Relaxed structures: Fm-3m TiN(100) on Fm-3m Ar(100)

8 cells of TiN(100) on 5 of Ar(100), with [010] along [01-3]; the film is strained by −3.3% and −3.3% in the plane and +1.3% along its normal. The learned potential PET-MAD placed the film on the substrate, for up to three pairs of terminations. DFT then relaxed up to 6 Å on each side of the interface, with the rest of the substrate held and the rest of the film rigid, and the same atoms of each slab alone.

The interface (35 Ar, 48 N and 48 Ti atoms), relaxed in r2SCAN+rVV10:
131
Lattice="3.6603 7.3206 0 -7.3206 3.6603 0 0 0 44.8" pbc="T T F"
Ar -3.716 3.652 7.24
Ar -0.056 3.652 7.24
Ar -3.716 7.312 7.24
Ar -0.056 7.312 7.24
Ar 3.604 7.312 7.24
Ar -1.859 1.823 9.979
Ar -5.52 5.484 9.979
Ar -1.859 5.484 9.979
Ar 1.801 5.484 9.979
Ar -1.859 9.144 9.979
Ar 0 0 12.707
Ar -3.66 3.66 12.707
Ar 0 3.66 12.707
Ar -3.66 7.321 12.707
Ar 0 7.321 12.707
Ar -1.83 1.83 15.295
Ar -5.49 5.49 15.295
Ar -1.83 5.49 15.295
Ar 1.83 5.49 15.295
Ar -1.83 9.151 15.295
Ar 0 0 17.884
Ar -3.66 3.66 17.884
Ar 0 3.66 17.884
Ar -3.66 7.321 17.884
Ar 0 7.321 17.884
Ar -1.812 1.839 20.586
Ar -5.469 5.509 20.585
Ar -1.794 5.498 20.591
Ar 1.855 5.518 20.59
Ar -1.81 9.16 20.576
Ar -3.652 3.617 23.245
Ar -0.029 0.084 23.301
Ar 0.076 3.724 23.296
Ar -3.571 7.356 23.254
Ar 0.037 7.314 23.413
N -2.612 1.611 26.656
N 0.133 2.525 26.662
N -6.271 3.441 26.663
N -3.528 4.356 26.666
N -0.783 5.27 26.657
N 1.964 6.185 26.655
N -4.443 7.1 26.665
N -1.698 8.016 26.658
Ti -0.782 0.695 26.842
Ti -4.443 2.526 26.843
Ti -1.697 3.441 26.843
Ti 1.048 4.355 26.842
Ti -5.357 5.271 26.844
Ti -2.613 6.186 26.843
Ti 0.133 7.101 26.839
Ti -3.527 8.931 26.843
N -0.782 0.696 28.824
N -4.443 2.526 28.824
N -1.697 3.441 28.823
N 1.048 4.356 28.824
N -5.358 5.271 28.824
N -2.612 6.186 28.824
N 0.133 7.101 28.825
N -3.527 8.931 28.823
Ti -2.612 1.61 28.929
Ti 0.133 2.525 28.931
Ti -6.273 3.44 28.931
Ti -3.527 4.356 28.932
Ti -0.782 5.271 28.929
Ti 1.962 6.186 28.928
Ti -4.443 7.101 28.932
Ti -1.697 8.016 28.93
Ti -0.781 0.696 30.965
Ti -4.443 2.526 30.967
Ti -1.697 3.441 30.967
Ti 1.048 4.355 30.966
Ti -5.357 5.271 30.968
Ti -2.613 6.186 30.967
Ti 0.133 7.101 30.963
Ti -3.527 8.931 30.967
N -2.612 1.61 31.055
N 0.133 2.526 31.056
N -6.273 3.44 31.056
N -3.527 4.356 31.057
N -0.782 5.271 31.055
N 1.963 6.186 31.054
N -4.442 7.101 31.057
N -1.697 8.016 31.055
N -0.781 0.695 33.139
N -4.442 2.525 33.139
N -1.696 3.44 33.139
N 1.049 4.355 33.139
N -5.357 5.27 33.139
N -2.611 6.185 33.139
N 0.134 7.1 33.139
N -3.527 8.93 33.139
Ti -2.613 1.611 33.17
Ti 0.133 2.526 33.17
Ti -6.273 3.441 33.17
Ti -3.528 4.356 33.17
Ti -0.782 5.271 33.17
Ti 1.963 6.186 33.17
Ti -4.443 7.101 33.17
Ti -1.697 8.016 33.17
Ti -0.786 0.694 35.27
N -2.614 1.609 35.292
Ti -4.446 2.524 35.27
N 0.131 2.524 35.292
N -6.274 3.439 35.292
Ti -1.701 3.439 35.27
N -3.529 4.354 35.292
Ti 1.045 4.354 35.27
Ti -5.361 5.269 35.27
N -0.784 5.269 35.292
Ti -2.616 6.184 35.27
N 1.961 6.184 35.292
N -4.444 7.099 35.292
Ti 0.129 7.099 35.27
N -1.699 8.014 35.292
Ti -3.531 8.929 35.27
Ti -2.613 1.609 37.305
Ti 0.132 2.524 37.305
Ti -6.274 3.439 37.305
Ti -3.528 4.354 37.305
Ti -0.783 5.269 37.305
Ti 1.962 6.184 37.305
Ti -4.443 7.099 37.305
Ti -1.698 8.014 37.305
N -0.782 0.695 37.525
N -4.443 2.526 37.525
N -1.697 3.441 37.525
N 1.048 4.356 37.525
N -5.358 5.271 37.525
N -2.613 6.186 37.525
N 0.133 7.101 37.525
N -3.528 8.931 37.525

The strained slab of Fm-3m TiN(100) alone (48 N and 48 Ti atoms), relaxed in r2SCAN+rVV10:
96
Lattice="3.6603 7.3206 0 -7.3206 3.6603 0 0 0 24" pbc="T T F"
N -2.611 1.613 6.577
N 0.134 2.528 6.577
N -6.272 3.443 6.577
N -3.526 4.358 6.577
N -0.781 5.274 6.577
N 1.964 6.189 6.577
N -4.441 7.104 6.577
N -1.696 8.019 6.577
Ti -0.781 0.698 6.759
Ti -4.441 2.528 6.759
Ti -1.696 3.443 6.759
Ti 1.049 4.358 6.759
Ti -5.357 5.274 6.759
Ti -2.611 6.189 6.759
Ti 0.134 7.104 6.759
Ti -3.526 8.934 6.759
N -0.781 0.698 8.742
N -4.441 2.528 8.742
N -1.696 3.443 8.742
N 1.049 4.359 8.742
N -5.357 5.274 8.742
N -2.611 6.189 8.742
N 0.134 7.104 8.742
N -3.526 8.934 8.742
Ti -2.611 1.613 8.846
Ti 0.134 2.528 8.846
Ti -6.272 3.443 8.846
Ti -3.526 4.359 8.846
Ti -0.781 5.274 8.846
Ti 1.964 6.189 8.846
Ti -4.442 7.104 8.846
Ti -1.696 8.019 8.846
Ti -0.781 0.698 10.884
Ti -4.441 2.528 10.884
Ti -1.696 3.443 10.884
Ti 1.049 4.358 10.884
Ti -5.356 5.274 10.884
Ti -2.611 6.189 10.884
Ti 0.134 7.104 10.884
Ti -3.526 8.934 10.884
N -2.611 1.613 10.972
N 0.134 2.528 10.972
N -6.272 3.443 10.972
N -3.526 4.359 10.972
N -0.781 5.274 10.972
N 1.964 6.189 10.972
N -4.441 7.104 10.972
N -1.696 8.019 10.972
N -0.78 0.698 13.056
Ti -2.611 1.614 13.088
N -4.44 2.528 13.056
Ti 0.134 2.529 13.088
Ti -6.272 3.444 13.088
N -1.695 3.443 13.056
Ti -3.527 4.359 13.088
N 1.05 4.358 13.056
N -5.356 5.273 13.056
Ti -0.781 5.274 13.088
N -2.61 6.188 13.056
Ti 1.964 6.189 13.088
Ti -4.442 7.104 13.088
N 0.135 7.103 13.056
Ti -1.696 8.019 13.088
N -3.525 8.933 13.056
Ti -0.785 0.697 15.187
N -2.613 1.612 15.209
Ti -4.445 2.527 15.187
N 0.132 2.527 15.209
N -6.273 3.442 15.209
Ti -1.7 3.442 15.187
N -3.528 4.357 15.209
Ti 1.046 4.357 15.187
Ti -5.36 5.272 15.187
N -0.783 5.272 15.209
Ti -2.615 6.187 15.187
N 1.962 6.187 15.209
N -4.443 7.102 15.209
Ti 0.13 7.102 15.187
N -1.698 8.017 15.209
Ti -3.53 8.932 15.187
Ti -2.612 1.611 17.222
Ti 0.133 2.527 17.222
Ti -6.272 3.442 17.222
Ti -3.527 4.357 17.222
Ti -0.782 5.272 17.222
Ti 1.963 6.187 17.222
Ti -4.442 7.102 17.222
Ti -1.697 8.017 17.222
N -0.781 0.698 17.442
N -4.442 2.528 17.442
N -1.696 3.443 17.442
N 1.049 4.359 17.442
N -5.357 5.274 17.442
N -2.611 6.189 17.442
N 0.134 7.104 17.442
N -3.527 8.934 17.442
